Relaxed structures: P2/c ZnWO4(010) on Cmc21 Si2N2O(010)

2 cells of ZnWO4(010) on 1 of Si2N2O(010), with [001] along [001]; the film is strained by −1.2% and −4.9% in the plane and +3.4% along its normal. The learned potential PET-MAD placed the film on the substrate, for up to three pairs of terminations. DFT then relaxed up to 6 Å on each side of the interface, with the rest of the substrate held and the rest of the film rigid, and the same atoms of each slab alone.

The interface (28 N, 78 O, 28 Si, 16 W and 16 Zn atoms), relaxed in r2SCAN+rVV10:
166
Lattice="4.8488 0 0 0 8.8743 0 0 0 56" pbc="T T F"
N 3.146 2.575 7.282
O 0.42 4.437 7.266
N 3.148 6.303 7.277
Si 4.65 2.983 7.638
Si 4.651 5.891 7.637
O 2.526 0.001 8.174
Si 2.441 1.605 8.445
Si 2.442 7.27 8.444
N 0.771 2.058 8.662
N 0.772 6.817 8.66
N 3.169 1.896 10.029
N 3.17 6.978 10.029
Si 4.847 1.571 10.157
Si 4.848 7.303 10.155
O 0.305 0 10.399
O 2.665 4.436 10.899
Si 2.427 2.857 11.243
Si 2.427 6.016 11.243
N 0.75 2.496 11.399
N 0.751 6.38 11.399
N 3.174 2.507 12.76
N 3.174 6.367 12.76
Si 4.848 2.869 12.908
Si 4.848 6.005 12.908
O 0.255 4.437 13.248
O 2.679 0 13.652
Si 2.423 1.568 13.992
Si 2.423 7.306 13.992
N 0.749 1.93 14.14
N 0.749 6.944 14.14
N 3.174 1.93 15.505
N 3.174 6.944 15.505
Si 4.848 1.568 15.652
Si 4.848 7.306 15.652
O 0.255 0 15.993
O 2.679 4.437 16.396
Si 2.423 2.869 16.737
Si 2.423 6.005 16.737
N 0.749 2.507 16.884
N 0.749 6.367 16.884
N 3.174 2.507 18.249
N 3.174 6.367 18.249
Si 4.848 2.869 18.397
Si 4.848 6.005 18.397
O 0.255 4.437 18.738
O 2.679 0 19.141
Si 2.423 1.568 19.482
Si 2.423 7.306 19.482
N 0.749 1.93 19.629
N 0.749 6.944 19.629
N 3.167 1.931 20.999
N 3.179 6.945 20.997
Si 4.845 1.573 21.142
Si 0.005 7.312 21.141
O 0.259 0.005 21.49
O 2.703 4.437 21.923
Si 2.413 2.869 22.235
Si 2.437 6.007 22.236
N 0.735 2.531 22.361
N 0.761 6.362 22.362
N 3.157 2.468 23.749
N 3.196 6.402 23.748
Si 4.838 2.831 23.901
Si 0.024 6.016 23.882
O 0.158 4.422 24.23
O 2.78 8.867 24.821
Si 2.352 1.565 24.956
Si 2.384 7.281 24.967
N 0.721 1.883 25.092
N 0.769 6.851 25.153
O 3.051 2.147 26.47
O 3.107 6.866 26.503
O 1.669 4.497 26.662
Zn 0.033 1.291 26.81
Zn 0.182 5.888 26.773
O 1.598 0.088 27.053
W 2.487 3.448 27.748
W 2.517 7.859 27.997
O 4.051 4.385 28.058
O 0.963 2.36 28.265
O 4.08 8.811 28.31
O 0.994 6.744 28.409
O 3.437 2.339 29.407
O 1.674 4.338 29.422
O 3.432 6.745 29.52
O 1.674 8.761 29.646
W 0.127 3.287 29.863
W 0.125 7.735 29.997
Zn 2.575 1.187 30.834
Zn 2.524 5.51 30.816
O 4.212 4.468 30.985
O 4.204 0.038 31.108
O 0.863 2.219 31.084
O 0.857 6.604 31.167
O 1.795 0.019 32.559
O 3.283 2.194 32.561
O 1.795 4.456 32.559
O 3.283 6.631 32.561
Zn 0.111 1.102 32.841
Zn 0.111 5.539 32.841
W 2.536 3.323 33.727
W 2.536 7.761 33.727
O 1.003 2.312 34.174
O 4.069 4.334 34.179
O 1.003 6.75 34.174
O 4.069 8.771 34.179
O 3.428 2.312 35.376
O 1.645 4.332 35.374
O 3.428 6.749 35.376
O 1.645 8.77 35.374
W 0.111 3.323 35.826
W 0.111 7.761 35.826
Zn 2.537 1.103 36.712
Zn 2.537 5.54 36.712
O 4.22 0.018 36.995
O 0.859 2.193 36.99
O 4.22 4.455 36.995
O 0.859 6.631 36.99
O 1.795 0.019 38.442
O 3.283 2.194 38.444
O 1.795 4.456 38.442
O 3.283 6.631 38.444
Zn 0.111 1.102 38.724
Zn 0.111 5.539 38.724
W 2.536 3.323 39.61
W 2.536 7.761 39.61
O 1.003 2.312 40.057
O 4.069 4.334 40.063
O 1.003 6.75 40.057
O 4.069 8.771 40.063
O 3.428 2.312 41.26
O 1.645 4.332 41.257
O 3.428 6.749 41.26
O 1.645 8.77 41.257
W 0.111 3.323 41.709
W 0.111 7.761 41.709
Zn 2.537 1.103 42.595
Zn 2.537 5.54 42.595
O 4.22 0.018 42.878
O 0.859 2.193 42.874
O 4.22 4.455 42.878
O 0.859 6.631 42.874
O 1.785 0.029 44.317
O 3.291 2.185 44.317
O 1.785 4.466 44.317
O 3.291 6.622 44.317
Zn 0.111 1.103 44.623
Zn 0.111 5.541 44.623
W 2.537 3.324 45.462
W 2.537 7.761 45.462
O 1.019 2.319 45.944
O 4.051 4.33 45.947
O 1.019 6.756 45.944
O 4.051 8.768 45.947
O 3.473 2.303 47.114
O 1.599 4.344 47.114
O 3.473 6.741 47.114
O 1.599 8.781 47.114
W 0.113 3.323 47.658
W 0.113 7.76 47.658
Zn 2.538 1.105 48.289
Zn 2.538 5.542 48.289
O 1.012 2.244 48.758
O 4.066 4.404 48.758
O 1.012 6.682 48.758
O 4.066 8.841 48.758

The strained slab of P2/c ZnWO4(010) alone (64 O, 16 W and 16 Zn atoms), relaxed in r2SCAN+rVV10:
96
Lattice="4.8488 0 0 0 8.8743 0 0 0 35.84" pbc="T T F"
O 3.451 2.248 6.877
O 1.678 4.42 6.876
O 3.451 6.685 6.876
O 1.678 8.857 6.876
Zn 0.14 1.115 7.336
Zn 0.14 5.552 7.336
W 2.564 3.334 7.979
W 2.564 7.771 7.978
O 1.073 2.314 8.518
O 4.056 4.354 8.518
O 1.073 6.751 8.518
O 4.056 8.791 8.518
O 3.469 2.33 9.684
O 1.66 4.336 9.683
O 3.469 6.768 9.684
O 1.66 8.773 9.683
W 0.14 3.333 10.167
W 0.14 7.77 10.167
Zn 2.565 1.114 11.005
Zn 2.565 5.551 11.005
O 4.234 0.035 11.313
O 0.897 2.195 11.313
O 4.234 4.471 11.313
O 0.897 6.632 11.312
O 1.823 0.028 12.761
O 3.31 2.203 12.763
O 1.823 4.465 12.761
O 3.31 6.64 12.763
Zn 0.139 1.11 13.043
Zn 0.139 5.548 13.043
W 2.563 3.332 13.929
W 2.563 7.769 13.929
O 1.031 2.321 14.377
O 4.097 4.342 14.382
O 1.031 6.758 14.377
O 4.097 8.779 14.382
O 3.455 2.32 15.579
O 1.673 4.341 15.576
O 3.455 6.757 15.579
O 1.673 8.778 15.576
W 0.139 3.332 16.028
W 0.139 7.769 16.028
Zn 2.564 1.111 16.914
Zn 2.564 5.548 16.914
O 4.248 0.026 17.197
O 0.886 2.202 17.192
O 4.248 4.463 17.197
O 0.886 6.639 17.192
O 1.823 0.028 18.644
O 3.31 2.203 18.646
O 1.823 4.465 18.644
O 3.31 6.64 18.646
Zn 0.139 1.11 18.926
Zn 0.139 5.548 18.926
W 2.563 3.332 19.812
W 2.563 7.769 19.812
O 1.031 2.321 20.26
O 4.097 4.342 20.265
O 1.031 6.758 20.26
O 4.097 8.779 20.265
O 3.455 2.32 21.462
O 1.673 4.341 21.459
O 3.455 6.757 21.462
O 1.673 8.778 21.459
W 0.139 3.332 21.911
W 0.139 7.769 21.911
Zn 2.564 1.111 22.797
Zn 2.564 5.548 22.797
O 4.248 0.026 23.08
O 0.886 2.202 23.076
O 4.248 4.463 23.08
O 0.886 6.639 23.076
O 1.812 0.037 24.519
O 3.318 2.193 24.519
O 1.812 4.474 24.519
O 3.318 6.631 24.519
Zn 0.138 1.112 24.826
Zn 0.138 5.549 24.826
W 2.564 3.332 25.664
W 2.564 7.769 25.664
O 1.047 2.328 26.146
O 4.079 4.339 26.149
O 1.047 6.765 26.146
O 4.079 8.776 26.149
O 3.5 2.312 27.316
O 1.627 4.353 27.316
O 3.5 6.749 27.316
O 1.627 8.79 27.316
W 0.14 3.331 27.86
W 0.14 7.769 27.86
Zn 2.565 1.113 28.491
Zn 2.565 5.551 28.491
O 1.04 2.253 28.96
O 4.094 4.413 28.96
O 1.04 6.69 28.96
O 4.094 8.85 28.96

The interface (28 N, 78 O, 28 Si, 16 W and 16 Zn atoms), relaxed in r2SCAN+rVV10:
166
Lattice="4.8488 0 0 0 8.8743 0 0 0 56" pbc="T T F"
O 2.941 0.002 6.922
N 0.738 1.727 7.465
N 0.739 7.149 7.466
Si 2.283 1.341 7.595
Si 2.285 7.535 7.592
N 3.2 1.956 8.839
N 3.2 6.92 8.837
Si 0.031 1.547 8.973
Si 0.031 7.331 8.973
O 0.117 0.002 9.533
O 2.716 4.438 9.726
Si 2.417 2.892 10.079
Si 2.416 5.984 10.079
N 0.75 2.534 10.207
N 0.75 6.344 10.207
N 3.174 2.513 11.577
N 3.175 6.363 11.576
Si 0 2.872 11.721
Si 0 6.002 11.722
O 0.246 4.437 12.078
O 2.679 0 12.462
Si 2.423 1.568 12.803
Si 2.423 7.306 12.803
N 0.749 1.93 12.95
N 0.749 6.944 12.95
N 3.174 1.93 14.315
N 3.174 6.944 14.315
Si 4.848 1.568 14.463
Si 4.848 7.306 14.463
O 0.255 0 14.803
O 2.679 4.437 15.207
Si 2.423 2.869 15.547
Si 2.423 6.005 15.547
N 0.749 2.507 15.695
N 0.749 6.367 15.695
N 3.174 2.507 17.06
N 3.174 6.367 17.06
Si 4.848 2.869 17.207
Si 4.848 6.005 17.207
O 0.255 4.437 17.548
O 2.679 0 17.951
Si 2.423 1.568 18.292
Si 2.423 7.306 18.292
N 0.749 1.93 18.439
N 0.749 6.944 18.439
N 3.174 1.93 19.804
N 3.174 6.944 19.804
Si 4.848 1.568 19.952
Si 4.848 7.306 19.952
O 0.252 0 20.291
O 2.676 4.438 20.701
Si 2.421 2.868 21.04
Si 2.432 6.008 21.042
N 0.747 2.501 21.183
N 0.761 6.384 21.192
N 3.164 2.508 22.559
N 3.192 6.366 22.554
Si 4.831 2.882 22.678
Si 0.006 5.993 22.689
O 0.254 4.436 23.002
O 2.515 8.863 23.283
Si 2.399 1.544 23.778
Si 2.445 7.315 23.786
N 0.748 2.034 23.95
N 0.8 6.823 23.976
N 3.144 1.735 25.291
N 3.217 7.074 25.293
Si 4.785 1.536 25.35
Si 0.01 7.384 25.357
O 0.585 0.038 25.582
O 0.484 2.249 26.812
Zn 2.522 6.102 26.83
O 0.559 6.745 26.866
Zn 2.301 1.294 27.002
O 3.735 4.508 27.007
O 3.766 0.011 27.444
W 4.583 3.468 28.11
W 4.708 7.782 28.371
O 1.279 4.299 28.535
O 3.087 2.298 28.554
O 3.161 6.652 28.692
O 1.406 8.706 28.703
O 0.692 2.205 29.754
O 3.777 4.236 29.786
O 0.738 6.611 29.868
O 3.857 8.613 30.01
W 2.222 3.142 30.199
W 2.287 7.586 30.332
Zn 4.727 1.052 31.194
Zn 4.682 5.366 31.169
O 2.996 2.066 31.395
O 1.502 4.312 31.365
O 3.012 6.448 31.497
O 1.524 8.755 31.454
O 0.584 2.04 32.906
O 3.945 4.302 32.904
O 0.584 6.477 32.906
O 3.945 8.739 32.904
Zn 2.261 0.948 33.186
Zn 2.261 5.385 33.186
W 4.686 3.169 34.072
W 4.686 7.606 34.072
O 3.153 2.158 34.52
O 1.37 4.179 34.525
O 3.153 6.595 34.52
O 1.37 8.617 34.525
O 0.729 2.158 35.722
O 3.795 4.178 35.719
O 0.729 6.595 35.722
O 3.795 8.615 35.719
W 2.261 3.169 36.171
W 2.261 7.606 36.171
Zn 4.687 0.948 37.057
Zn 4.687 5.386 37.057
O 3.009 2.039 37.336
O 1.521 4.301 37.34
O 3.009 6.476 37.336
O 1.521 8.738 37.34
O 0.584 2.04 38.789
O 3.945 4.302 38.787
O 0.584 6.477 38.789
O 3.945 8.739 38.787
Zn 2.261 0.948 39.069
Zn 2.261 5.385 39.069
W 4.686 3.169 39.955
W 4.686 7.606 39.955
O 3.153 2.158 40.403
O 1.37 4.179 40.408
O 3.153 6.595 40.403
O 1.37 8.617 40.408
O 0.729 2.158 41.605
O 3.795 4.178 41.603
O 0.729 6.595 41.605
O 3.795 8.615 41.603
W 2.261 3.169 42.054
W 2.261 7.606 42.054
Zn 4.687 0.948 42.94
Zn 4.687 5.386 42.94
O 3.009 2.039 43.219
O 1.521 4.301 43.223
O 3.009 6.476 43.219
O 1.521 8.738 43.223
O 0.592 2.031 44.663
O 3.935 4.312 44.663
O 0.592 6.468 44.663
O 3.935 8.749 44.663
Zn 2.261 0.949 44.969
Zn 2.261 5.386 44.969
W 4.687 3.169 45.807
W 4.687 7.606 45.807
O 3.169 2.165 46.289
O 1.352 4.176 46.292
O 3.169 6.602 46.289
O 1.352 8.613 46.292
O 0.774 2.149 47.459
O 3.749 4.19 47.459
O 0.774 6.586 47.459
O 3.749 8.627 47.459
W 2.262 3.169 48.004
W 2.262 7.606 48.004
Zn 4.687 0.951 48.634
Zn 4.687 5.388 48.634
O 3.162 2.09 49.103
O 1.367 4.25 49.104
O 3.162 6.527 49.103
O 1.367 8.687 49.104
